Relaxed crystal structures

Fe9Co2 (C2/m), relaxed in r2SCAN:
{"group": "C2/m", "cell": {"a": 14.523, "b": 2.844, "c": 6.381, "beta": 105.47}, "sites": [["Fe", "4i", 0.0925, 0, 0.4566], ["Fe", "4i", 0.1822, 0, 0.9031], ["Fe", "4i", 0.3615, 0, 0.8185], ["Fe", "4i", 0.4555, 0, 0.2734], ["Co", "4i", 0.2723, 0, 0.3658], ["Fe", "2a", 0, 0, 0]]}
